Relaxed structures: amorphous SiO2/HfO2 with an oxide layer of 75% U and 25% Sr

Each slab has the added oxide between SiO2 below and HfO2 above. Learned potentials melted, quenched and relaxed it. DFT then relaxed only its middle, for up to 12 steps.

A slab (Hf24O116Si24Sr2U6), relaxed in r2SCAN:
172
Lattice="10.5 0 0 0 10.5 0 0 0 30" pbc="T T F"
O 7.251 0.693 5.214
O 0.292 7.362 5.245
O 4.544 0.043 5.297
O 9.718 9.804 5.33
O 3.735 7.748 5.439
O 1.915 9.595 5.369
O 5.562 2.706 5.687
O 0.119 4.393 5.662
Si 0.486 8.895 5.814
Si 3.477 9.357 5.819
Si 8.717 0.44 5.946
Si 5.759 1.071 5.851
O 9.642 1.796 5.944
O 4.323 5.068 5.944
Si 0.344 5.976 6.141
Si 3.5 6.407 6.401
Si 5.507 4.121 6.559
O 1.92 6.02 6.619
Si 10.071 3.192 6.656
O 6.832 5.11 6.691
O 9.479 6.137 7.071
O 5.866 0.78 7.447
O 8.721 3.647 7.421
O 0.529 8.757 7.448
O 3.595 9.379 7.448
O 8.28 10.356 7.417
Si 8.234 5.179 7.558
O 4.152 6.838 7.828
O 6.113 8.684 7.833
O 0.654 3.058 7.873
O 5.189 3.599 8.067
Si 6.819 10.139 8.1
Si 4.563 8.34 8.252
O 0.574 0.648 8.444
Si 0.458 9.596 8.82
O 7.921 5.681 9.052
Si 0.439 2.08 9.175
Si 4.778 3.814 9.582
O 1.759 9.229 9.744
O 6.787 10.265 9.719
O 4.308 8.49 9.827
O 9.725 9.371 9.823
O 9.488 2.142 9.919
O 3.244 4.048 10.011
O 5.538 5.128 10.108
O 5.282 2.411 10.201
O 1.319 6.479 10.32
O 1.477 2.306 10.4
Si 7.116 5.199 10.359
Si 3.132 9.344 10.549
O 3.655 0.367 10.571
O 7.554 3.72 10.807
O 9.982 4.445 11.031
Si 9.034 3.149 11.12
Si 2.479 3.274 11.216
Si 4.628 1.432 11.274
Si 6.845 10.1 11.325
O 7.308 6.279 11.533
Si 9.712 9.485 11.456
U 0.477 6.129 11.844
O 8.356 10.318 11.78
O 5.848 0.686 12.035
O 9.818 7.996 12.021
O 6.435 8.693 11.998
O 3.61 2.415 12.112
O 3.024 8.815 12.074
O 0.344 10.383 12.244
O 1.899 4.211 12.39
O 4.752 6.798 12.378
Si 6.334 7.168 12.466
O 8.972 2.477 12.598
Si 3.572 7.671 13.09
O 2.227 6.762 13.37
O 10.222 5.883 13.514
O 1.705 1.734 13.826
O 6.471 3.135 13.875
O 6.82 6.774 13.988
O 4.321 4.688 14.21
U 0.43 0.28 14.303
O 8.964 10.479 14.436
U 8.08 2.188 14.515
U 2.855 3.392 14.526
O 4.066 8.235 14.488
Hf 6.295 4.99 14.762
O 3.863 1.971 15.102
O 9.925 2.275 15.056
Hf 1.133 6.699 15.085
O 0.517 8.682 15.11
O 1.117 4.63 15.442
O 8.07 4.243 15.541
Sr 8.255 8.465 15.729
O 9.808 6.303 16.14
O 1.046 0.461 16.164
O 7.472 1.488 16.278
O 5.534 5.44 16.497
O 2.242 7.318 16.536
Hf 4.421 8.307 16.492
O 6.158 8.992 16.474
O 3.284 3.966 16.667
U 9.868 4.549 16.879
Hf 1.267 9.094 17.202
O 3.231 9.693 17.183
O 5.492 2.913 17.383
Si 4.712 4.311 17.36
O 9.848 8.38 17.642
O 9.764 2.829 17.66
Sr 3.181 1.537 17.823
Hf 6.802 1.627 18.236
O 4.704 7.276 18.262
O 0.765 5.271 18.488
O 8.718 5.517 18.538
O 1.051 0.112 18.75
O 5.217 0.571 18.78
O 8.484 0.52 18.919
O 4.56 4.786 18.912
Hf 10.203 7.066 19.105
O 1.495 8.048 19.118
Hf 10.295 1.675 19.351
O 1.61 2.71 19.416
O 7.377 3.08 19.446
U 4.712 6.512 20.038
O 6.513 8.573 20.106
Hf 1.218 4.405 20.353
Hf 8.257 4.537 20.356
Hf 8.156 9.684 20.443
Hf 4.964 9.95 20.413
O 9.917 3.273 20.529
O 3.798 8.192 20.532
O 9.79 8.461 20.473
Hf 1.328 9.563 20.46
O 3.023 0.199 20.825
O 2.903 5.632 20.845
O 10.196 0.431 20.947
O 6.617 5.741 20.853
O 10.099 5.769 20.851
O 6.625 0.494 20.996
O 1.317 4.478 22.561
O 4.816 4.476 22.559
O 8.313 4.479 22.562
O 1.318 9.729 22.558
O 4.815 9.725 22.56
O 8.313 9.728 22.557
O 1.317 1.755 22.754
O 4.815 1.752 22.754
O 8.315 1.754 22.753
O 1.315 7.004 22.752
O 4.815 7.001 22.754
O 8.315 7.003 22.753
Hf 3.065 0.638 23.045
Hf 6.565 0.638 23.044
Hf 10.065 0.641 23.041
Hf 3.064 5.887 23.042
Hf 6.564 5.887 23.045
Hf 10.064 5.889 23.045
Hf 1.317 3.224 24.145
Hf 4.816 3.223 24.143
Hf 8.316 3.223 24.144
Hf 1.316 8.474 24.141
Hf 4.816 8.471 24.143
Hf 8.316 8.474 24.14
O 3.066 4.515 24.515
O 6.563 4.514 24.517
O 10.065 4.517 24.517
O 3.065 9.764 24.517
O 6.566 9.765 24.516
O 10.064 9.767 24.51
O 3.065 2.074 24.571
O 6.566 2.074 24.57
O 10.065 2.075 24.569
O 3.064 7.323 24.567
O 6.565 7.324 24.57
O 10.065 7.326 24.569

A slab (Hf24O116Si24Sr2U6), relaxed in r2SCAN:
172
Lattice="10.5 0 0 0 10.5 0 0 0 30" pbc="T T F"
O 6.674 5.241 5.152
O 9.338 4.465 5.292
O 5.724 2.921 5.396
O 8.583 6.984 5.381
O 5.652 0.36 5.525
O 3.814 4.537 5.607
O 0.122 8.522 5.623
O 7.84 9.416 5.619
O 0.932 2.723 5.668
Si 8.158 5.497 5.781
O 5.369 8.294 5.771
O 1.144 0.239 5.866
Si 5.435 4.437 5.85
O 3.397 1.702 5.959
O 3.029 6.829 5.988
Si 9.041 8.372 6.037
Si 5.002 1.686 6.142
Si 0.051 3.935 6.246
Si 6.322 9.556 6.185
Si 1.845 1.586 6.368
O 1.177 5.092 6.468
O 2.973 9.179 6.513
Si 1.333 9.261 6.47
Si 2.759 5.348 6.569
Si 4.019 7.942 6.603
O 5.596 4.886 7.412
O 8.157 5.403 7.409
O 9.838 3.473 7.641
O 5.412 1.902 7.687
O 8.956 8.503 7.659
O 6.14 9.698 7.803
O 1.737 1.59 7.988
O 4.577 7.365 8.04
O 0.969 8.95 8.027
O 3.217 5.222 8.152
Si 8.679 4.283 8.459
Si 4.744 5.787 8.465
O 9.903 0.354 8.721
Si 9.995 9.21 8.672
O 7.448 3.324 8.917
Si 6.183 2.333 9.047
Si 0.77 1.144 9.267
Si 6.562 9.878 9.381
O 6.667 0.945 9.703
O 9.14 4.939 9.881
O 5.401 5.806 9.873
O 8.032 9.307 9.877
O 10.287 8.345 10.01
O 5.144 3.029 10.065
O 0.53 2.482 10.155
O 1.328 0.021 10.377
O 5.509 9.173 10.421
Si 0.762 9.162 11.086
O 2.894 2.61 11.241
O 8.421 7.065 11.221
O 1.494 4.786 11.339
Si 8.595 5.457 11.345
Si 8.603 8.652 11.301
Si 1.364 3.122 11.412
Si 5.662 5.605 11.434
Si 4.413 3.028 11.508
O 1.994 8.189 11.485
O 7.071 4.898 11.621
O 4.429 4.663 11.98
Si 5.715 8.681 11.961
O 9.912 9.372 12.048
O 5.468 7.066 12.079
O 7.303 9.06 12.33
U 2.254 6.318 12.527
O 5.132 2.13 12.608
O 9.416 5.089 12.648
O 0.82 2.625 12.831
O 4.746 9.296 13.078
O 0.615 6.995 13.23
O 2.098 4.99 14.012
O 3.375 7.345 14.017
O 8.465 7.322 14.253
Hf 9.806 5.911 14.487
O 3.098 2.429 14.582
Si 4.362 8.572 14.645
O 6.602 0.526 14.679
U 4.894 1.52 14.684
U 7.754 9.174 14.832
O 9.345 10.088 14.775
O 9.967 3.799 14.851
U 1.076 2.808 14.973
O 5.95 8.101 14.955
O 3.897 10.052 15.233
O 5.695 3.074 15.555
O 0.934 6.847 15.804
O 1.045 1.216 15.971
U 2.747 6.077 16.153
O 4.448 5.408 16.324
O 3.804 8.021 16.302
O 9.082 5.701 16.372
O 1.447 4.355 16.605
O 8.395 8.625 16.709
O 4.516 1.25 16.839
Sr 0.386 9.365 16.886
Sr 6.784 6.49 17.113
O 7.291 1.723 17.301
O 6.167 9.495 17.428
Hf 4.258 9.765 17.478
U 5.874 2.697 17.834
Hf 10.477 5.622 17.769
O 2.126 6.462 18.14
O 7.089 4.303 18.29
O 10.002 7.401 18.499
O 4.362 3.716 18.578
Hf 7.8 9.424 18.571
O 2.469 9.551 18.571
O 9.6 10.325 18.583
O 9.639 4.485 19.061
O 4.653 7.838 19.093
O 4.606 0.536 19.27
O 7.468 7.634 19.442
O 7.484 0.59 19.715
Hf 2.676 7.61 19.783
O 0.93 1.188 20.07
Hf 2.705 0.516 20.201
Hf 7.985 4.193 20.189
O 6.188 2.822 20.307
Hf 9.552 0.728 20.41
Hf 9.637 7.46 20.499
Hf 4.587 4.155 20.585
O 6.202 5.393 20.582
O 1.027 7.075 20.6
Hf 5.765 7.437 20.663
Hf 5.858 0.744 20.832
O 3.656 6.021 20.897
O 3.601 2.262 21.047
O 9.059 9.337 21.044
O 8.735 2.475 21.051
O 8.681 5.857 21.136
O 3.052 9.287 21.093
O 6.114 9.331 21.096
O 4.777 0.606 22.707
O 10.028 0.614 22.712
O 4.771 4.109 22.702
O 10.022 4.123 22.709
O 4.778 7.604 22.71
O 10.03 7.628 22.719
O 2.247 0.612 22.904
O 7.497 0.613 22.908
O 2.241 4.112 22.895
O 7.494 4.118 22.902
O 2.248 7.615 22.907
O 7.5 7.617 22.914
Hf 3.358 2.363 23.184
Hf 8.607 2.367 23.189
Hf 3.361 5.861 23.186
Hf 8.612 5.867 23.198
Hf 3.363 9.363 23.191
Hf 8.616 9.367 23.203
Hf 0.774 0.616 24.297
Hf 6.023 0.61 24.295
Hf 0.773 4.116 24.292
Hf 6.019 4.111 24.29
Hf 0.779 7.617 24.302
Hf 6.025 7.61 24.299
O 1.917 2.366 24.714
O 4.722 2.362 24.661
O 7.164 2.364 24.714
O 9.973 2.374 24.663
O 1.923 5.861 24.713
O 4.726 5.855 24.664
O 7.169 5.86 24.723
O 9.981 5.871 24.672
O 1.923 9.367 24.719
O 4.728 9.359 24.668
O 7.169 9.364 24.725
O 9.979 9.375 24.683

A slab (Hf24O116Si24Sr2U6), relaxed in r2SCAN:
172
Lattice="10.5 0 0 0 10.5 0 0 0 30" pbc="T T F"
O 4.896 7.964 5.149
O 9.456 5.36 5.153
O 6.75 5.894 5.175
O 4.37 0.25 5.45
O 0.571 7.324 5.45
O 1.628 4.806 5.536
O 4.18 5.397 5.607
O 2.514 9.02 5.551
Si 5.356 6.507 5.768
O 6.089 2.103 5.916
O 3.513 2.834 5.894
Si 0.357 5.767 5.889
Si 4.083 9.208 5.874
O 0.042 10.028 5.904
Si 8.049 5.33 5.98
Si 1.043 8.726 6.11
Si 3.06 4.377 6.208
Si 4.574 1.642 6.268
O 7.927 3.803 6.489
O 8.487 1.21 6.685
Si 7.349 2.369 6.897
Si 9.803 0.37 7.108
O 8.207 6.273 7.301
O 5.62 6.753 7.351
O 0.142 5.611 7.51
O 4.476 9.098 7.454
O 1.114 8.47 7.702
O 0.369 1.413 7.812
O 2.906 4.525 7.832
O 4.504 1.344 7.872
O 9.441 9.755 8.236
Si 4.758 7.742 8.288
O 6.78 2.412 8.433
Si 9.351 6.058 8.415
O 3.315 7.041 8.455
Si 0.017 8.71 8.86
Si 5.5 1.681 9.115
Si 2.761 5.633 9.057
O 9.523 7.474 9.115
Si 0.757 2.036 9.297
O 2.256 2.626 9.372
O 8.655 5.147 9.516
O 10.185 3.2 9.585
O 5.401 7.971 9.731
O 1.392 5.934 9.932
Sr 7.624 8.916 9.998
O 5.89 0.441 10.113
O 4.841 2.718 10.095
O 3.623 4.871 10.2
O 0.685 8.951 10.255
Si 3.371 3.259 10.404
O 0.571 0.955 10.459
Si 9.289 4.107 10.574
O 8.109 3.323 11.317
O 10.178 4.93 11.628
Si 1.032 5.839 11.572
Si 5.75 0.292 11.807
O 2.963 2.78 11.847
O 9.039 8.481 11.812
Si 0.107 8.652 11.778
Si 0.152 0.905 12.036
O 3.131 8.157 12.017
O 6.463 9.343 11.979
O 9.022 0.977 12.053
O 6.345 6.752 12.124
U 4.844 7.787 12.097
O 0.741 7.259 12.244
O 6.562 1.517 12.469
Si 8.03 2.191 12.499
O 2.116 5.155 12.5
O 4.386 0.074 12.592
O 0.62 9.96 12.595
O 0.646 2.188 12.832
U 2.158 3.38 13.711
O 4.526 2.661 13.91
O 8.348 2.857 13.918
Sr 7.92 7.693 13.875
O 5.3 8.103 14.248
O 2.513 1.387 14.679
O 0.536 3.903 14.806
U 4.41 1.04 14.859
O 8.724 9.762 14.89
O 3.156 4.442 14.983
O 8.664 5.57 14.98
U 9.074 3.859 15.65
O 6.122 0.85 15.795
Si 4.747 7.982 15.782
O 3.764 9.413 15.946
O 1.047 9.973 15.902
O 3.933 6.64 16.042
O 6.843 3.572 16.416
O 9.201 1.898 16.471
U 9.5 10.161 16.52
O 4.211 2.431 16.594
Hf 3.948 4.747 16.841
O 6.028 7.997 16.792
Si 2.321 9.637 16.835
O 9.471 8.291 17.196
O 9.909 4.05 17.436
O 2.1 8.235 17.556
U 6.303 2.176 17.671
O 2.393 4.101 17.723
O 2.566 0.278 17.989
O 10.377 0.243 18.171
O 7.819 0.657 18.369
O 4.902 3.666 18.483
Hf 3.04 2.343 18.604
Hf 9.672 2.339 18.626
O 7.986 6.042 18.615
O 4.475 6.083 18.555
O 4.898 1.103 18.723
Hf 6.299 7.279 18.688
O 7.751 3.151 18.847
O 0.995 6.401 19.02
O 1.106 2.143 19.103
Hf 9.638 7.383 19.079
Hf 2.913 7.48 19.173
O 4.793 8.544 19.332
O 7.696 8.48 19.444
Hf 1.066 0.06 20.024
O 9.874 3.819 20.122
O 10.111 9.064 20.081
O 2.913 3.704 20.249
Hf 1.163 4.796 20.226
Hf 8.138 10.248 20.201
Hf 4.7 4.778 20.294
Hf 7.982 4.755 20.251
O 2.512 9.104 20.26
Hf 4.434 10.271 20.251
O 2.88 1.075 20.614
O 9.697 1.095 20.572
O 6.231 6.303 20.602
O 6.318 0.467 20.729
O 6.291 3.745 20.748
O 2.858 6.194 20.748
O 9.589 6.252 20.754
O 1.038 5.091 22.333
O 4.544 5.091 22.335
O 8.038 5.088 22.336
O 1.037 10.34 22.332
O 4.547 10.34 22.334
O 8.038 10.339 22.337
O 1.037 2.364 22.525
O 4.54 2.365 22.527
O 8.037 2.363 22.533
O 1.039 7.615 22.525
O 4.542 7.615 22.528
O 8.04 7.614 22.53
Hf 6.288 1.248 22.822
Hf 9.787 1.249 22.819
Hf 2.789 1.251 22.816
Hf 2.79 6.501 22.817
Hf 6.29 6.498 22.82
Hf 9.788 6.5 22.818
Hf 1.038 3.835 23.915
Hf 4.539 3.835 23.917
Hf 8.038 3.834 23.92
Hf 1.041 9.085 23.915
Hf 4.543 9.085 23.917
Hf 8.041 9.084 23.919
O 2.787 2.687 24.34
O 6.286 2.684 24.347
O 9.789 2.686 24.344
O 2.788 5.127 24.286
O 6.288 5.125 24.294
O 9.787 5.127 24.291
O 2.79 7.937 24.342
O 6.291 7.934 24.346
O 9.792 7.936 24.343
O 2.79 10.377 24.285
O 6.289 10.375 24.295
O 9.789 10.377 24.292

A slab (Hf24O116Si24Sr2U6), relaxed in r2SCAN:
172
Lattice="10.5 0 0 0 10.5 0 0 0 30" pbc="T T F"
O 3.771 7.743 5.17
O 9.585 5.311 5.274
O 9.933 0.17 5.449
O 9.465 2.635 5.397
O 1.26 6.575 5.447
O 1.648 9.165 5.548
O 5.697 9.625 5.451
O 7.476 1.032 5.811
O 9.752 8.157 5.827
O 6.062 6.858 5.942
Si 2.315 7.725 5.867
Si 10.224 6.617 6.012
Si 5.131 8.196 5.957
O 4.958 1.707 6.148
Si 9.016 1.282 6.165
Si 9.757 3.975 6.202
Si 0.182 9.459 6.164
Si 6.038 0.501 6.274
O 5.662 4.224 6.516
O 0.708 3.971 6.919
Si 4.71 3.021 7.086
O 3.136 3.356 7.114
Si 5.891 5.716 7.116
O 8.655 4.036 7.391
O 2.402 7.455 7.477
O 4.741 8.423 7.528
O 9.818 6.382 7.583
O 0.458 9.829 7.74
O 6.136 0.165 7.834
O 9.345 1.273 7.785
Si 1.774 3.389 7.984
O 4.539 5.926 8.007
O 7.151 5.95 8.105
Si 8.667 5.42 8.225
Si 3.788 7.325 8.284
O 1.317 1.88 8.415
Si 0.189 0.711 8.574
O 5.104 2.772 8.63
O 1.974 4.188 9.38
Si 6.362 10.385 9.386
O 7.805 9.709 9.589
O 9.046 5.281 9.789
O 3.549 7.514 9.851
O 5.243 9.421 10.007
O 0.115 0.428 10.139
Si 5.298 2.467 10.195
O 9.395 7.853 10.197
O 6.339 1.238 10.255
O 0.93 6.211 10.57
Si 9.836 6.394 10.682
Si 4.079 8.689 10.817
O 3.853 2.104 10.874
Si 1.584 4.753 10.852
Si 8.339 8.875 10.858
O 6.028 3.66 11.011
O 2.893 9.763 11.115
O 0.385 3.849 11.534
Si 10.147 0.482 11.672
O 7.164 8.21 11.718
O 2.795 4.888 11.921
O 9.107 9.808 11.93
O 9.382 1.829 12.021
O 9.417 6.197 12.219
O 4.491 8.123 12.269
U 3.132 0.837 12.433
Si 6.664 4.191 12.396
O 6.256 5.774 12.432
Si 9.72 3.303 12.533
O 8.24 3.959 12.576
O 0.93 0.366 12.691
O 4.871 0.491 12.716
U 6.138 7.566 13.432
O 3.038 2.702 13.591
O 10.424 8.128 13.608
O 5.811 3.592 13.665
Si 9.492 6.838 13.696
U 3.702 4.496 13.84
O 10.378 3.264 14.03
O 7.983 7.116 14.202
O 4.286 6.207 14.274
O 2.789 10.326 14.4
O 6.208 9.004 14.639
Hf 0.896 9.508 14.577
O 10.06 5.725 14.708
Si 0.33 4.397 15.103
O 1.937 4.684 15.112
O 5.13 1.468 15.396
O 7.873 2.058 15.591
U 6.264 2.965 15.936
O 4.236 3.973 15.913
O 1.491 8.187 15.907
O 7.131 4.596 16.021
O 10.396 10.355 15.972
Hf 3.705 0.248 16.165
O 4.199 8.674 16.236
O 9.422 7.481 16.472
O 2.522 1.821 16.717
O 0.187 3.995 16.659
O 6.42 7.06 16.803
O 8.031 9.892 17.087
Hf 2.489 3.804 17.161
U 6.21 8.817 17.179
Sr 9.578 1.817 17.309
O 5.478 0.026 17.432
Hf 2.729 7.903 17.395
U 9.817 8.863 17.58
Sr 8.565 5.478 17.763
O 2.597 10.022 17.777
O 3.047 5.884 17.896
O 7.79 3.114 18.468
O 3.68 3.042 18.587
O 1.022 7.784 18.656
O 8.077 7.883 18.699
O 1.075 2.747 18.771
O 4.283 8.129 18.948
Hf 2.478 1.18 19.039
O 10.254 10.058 19.056
O 4.314 0.899 19.801
Hf 3.778 6.157 19.829
O 5.185 4.836 20.031
O 9.507 4.697 20.087
O 6.363 9.851 20.154
Hf 8.046 3.273 20.397
O 2.332 4.946 20.401
O 2.285 10.123 20.422
Hf 4.428 3.031 20.465
Hf 0.758 3.725 20.518
Hf 0.952 8.65 20.505
Hf 4.408 9.468 20.517
Hf 7.594 8.407 20.562
O 9.623 2.235 20.956
O 2.469 2.326 20.978
O 6.241 2.402 21.015
O 5.975 7.408 21.017
O 2.679 7.594 20.993
O 9.613 7.887 21.009
O 0.834 3.54 22.631
O 4.34 3.539 22.625
O 7.838 3.54 22.628
O 0.839 8.79 22.641
O 4.341 8.791 22.641
O 7.843 8.794 22.642
O 0.838 1.013 22.828
O 4.339 1.012 22.827
O 7.839 1.012 22.835
O 0.841 6.265 22.828
O 4.34 6.265 22.824
O 7.84 6.267 22.829
Hf 2.589 2.129 23.111
Hf 6.089 2.127 23.113
Hf 9.588 2.13 23.117
Hf 2.59 7.382 23.122
Hf 6.09 7.383 23.121
Hf 9.59 7.383 23.123
Hf 0.839 4.793 24.215
Hf 4.339 4.792 24.209
Hf 7.837 4.792 24.213
Hf 0.839 10.047 24.224
Hf 4.338 10.046 24.224
Hf 7.839 10.044 24.227
O 2.589 0.696 24.645
O 6.086 0.693 24.649
O 9.59 0.695 24.649
O 2.59 3.5 24.58
O 6.088 3.498 24.582
O 9.585 3.5 24.588
O 2.591 5.94 24.642
O 6.087 5.939 24.642
O 9.589 5.94 24.643
O 2.589 8.752 24.595
O 6.09 8.75 24.597
O 9.592 8.752 24.598

A slab (Hf24O116Si24Sr2U6), relaxed in r2SCAN:
172
Lattice="10.5 0 0 0 10.5 0 0 0 30" pbc="T T F"
O 0.125 0.099 5.084
O 0.422 7.996 5.141
O 2.744 9.601 5.29
O 8.546 9.056 5.387
O 8.246 1.367 5.508
Si 1.164 9.407 5.549
O 7.656 3.997 5.692
O 8.871 6.288 5.651
Si 9.131 0.048 5.79
Si 9.46 7.758 5.871
O 4.395 0.877 6.24
O 6.388 6.367 6.227
O 4.925 8.612 6.305
Si 7.702 5.45 6.427
Si 7.792 2.586 6.498
Si 3.871 9.848 6.475
O 3.899 6.18 6.948
Si 5.206 7.167 6.988
O 3.931 3.467 7.052
O 6.352 2.299 7.151
O 1.158 9.436 7.161
Si 4.771 2.083 7.283
O 9.299 10.493 7.42
O 9.624 7.905 7.507
O 8.867 2.793 7.709
Si 3.706 4.853 7.883
O 7.91 5.144 8.032
Si 10.282 9.322 7.967
O 3.472 9.816 8.063
O 2.251 5.004 8.582
O 5.641 7.363 8.553
O 4.45 1.598 8.797
Si 8.786 3.986 8.82
O 10.278 4.509 9.06
O 4.679 5.133 9.234
Si 3.98 0.155 9.335
O 0.115 9.443 9.486
Si 1.227 4.483 9.764
Si 4.839 6.678 9.781
O 5.158 9.839 10.094
O 1.605 2.947 10.235
O 8.201 3.475 10.237
O 3.348 7.281 10.213
O 2.714 0.464 10.26
O 5.713 7.275 11.032
Si 0.229 9.68 11.046
Si 1.869 1.583 11.069
O 1.105 5.44 11.088
O 7.819 1.016 11.189
O 0.5 0.744 11.401
Si 5.44 8.87 11.374
O 1.425 8.699 11.543
Si 7.822 2.609 11.553
Si 2.847 7.928 11.631
O 9.263 9.289 11.604
O 6.341 3.143 11.982
Si 8.055 10.229 12.143
O 4.024 8.936 12.205
O 6.687 9.387 12.206
O 2.682 1.811 12.428
O 8.732 2.683 12.894
O 2.708 6.936 12.896
U 0.867 5.849 13.197
O 1.694 3.982 13.41
Si 5.699 3.048 13.462
O 4.229 3.683 13.483
O 9.465 5.289 13.584
O 8.475 0.037 13.683
Si 2.822 2.867 13.657
O 0.018 8.152 13.845
O 5.566 1.463 13.863
O 7.652 7.388 14.246
O 6.644 3.819 14.561
O 0.143 2.572 14.825
U 8.995 1.911 14.91
Hf 7.933 5.554 14.91
O 2.795 2.026 15.024
O 1.28 6.165 14.963
U 9.157 8.661 15.016
Sr 2.904 8.836 15.016
Si 5.664 0.915 15.407
O 10.338 0.035 15.595
O 7.269 1.285 15.733
O 5.071 9.97 15.666
O 8.642 3.896 16.125
O 9.133 6.623 16.195
O 8.012 9.171 16.329
O 5.1 2.12 16.398
O 6.5 5.627 16.453
O 2.891 4.28 16.581
O 3.625 7.064 16.559
O 2.238 0.205 16.87
Hf 6.446 3.751 16.918
Hf 3.073 2.248 17.005
O 0.288 8.342 16.997
O 9.392 1.694 17.173
Sr 6.002 7.984 17.313
Si 10.169 6.881 17.442
U 0.407 0.232 17.595
O 0.462 5.431 17.559
O 1.131 2.399 17.759
Hf 9.907 3.606 17.773
U 2.977 5.746 17.856
O 4.86 4.01 18.177
O 6.84 10.255 18.417
O 7.783 3.713 18.479
O 9.356 7.063 18.819
O 3.802 1.581 18.87
O 2.034 7.166 18.902
O 4.621 6.746 19.035
O 9.402 0.179 19.197
O 1.501 0.014 19.474
O 2.499 4.145 19.539
O 9.881 3.701 19.795
U 7.148 0.282 20.146
Hf 4.461 3.375 20.055
O 6.227 2.247 20.162
O 7.011 7.568 20.235
Hf 3.37 0.352 20.409
O 5.292 10.127 20.434
Hf 7.813 3.717 20.489
O 5.934 4.757 20.634
Hf 9.033 7.321 20.716
Hf 5.371 6.659 20.818
Hf 10.409 0.124 20.933
Hf 1.875 7.293 20.887
O 0.318 8.586 20.881
Hf 1.011 3.836 20.977
O 0.55 5.818 21.083
O 8.45 1.812 21.242
O 0.828 1.871 21.234
O 3.454 2.103 21.341
O 8.391 5.481 21.346
O 3.067 8.962 21.299
O 8.487 9.336 21.321
O 3.374 5.842 21.35
O 4.638 0.288 22.953
O 9.891 0.289 22.964
O 4.639 3.795 22.958
O 9.89 3.791 22.965
O 4.638 7.287 22.955
O 9.891 7.286 22.964
O 2.109 3.791 23.145
O 2.112 0.288 23.151
O 7.363 0.289 23.154
O 7.364 3.79 23.155
O 2.108 7.285 23.151
O 7.362 7.289 23.157
Hf 3.228 2.04 23.432
Hf 8.481 2.039 23.445
Hf 3.229 5.539 23.437
Hf 8.481 5.541 23.448
Hf 3.226 9.037 23.434
Hf 8.479 9.039 23.447
Hf 0.646 0.287 24.545
Hf 5.889 0.288 24.539
Hf 0.647 3.788 24.546
Hf 5.892 3.789 24.542
Hf 0.644 7.286 24.549
Hf 5.888 7.288 24.543
O 4.596 2.04 24.907
O 9.85 2.039 24.919
O 4.594 5.548 24.916
O 9.848 5.545 24.925
O 4.595 9.04 24.907
O 9.851 9.04 24.918
O 1.793 2.041 24.962
O 7.037 2.039 24.966
O 1.793 5.534 24.969
O 7.036 5.537 24.97
O 1.794 9.036 24.968
O 7.037 9.039 24.97
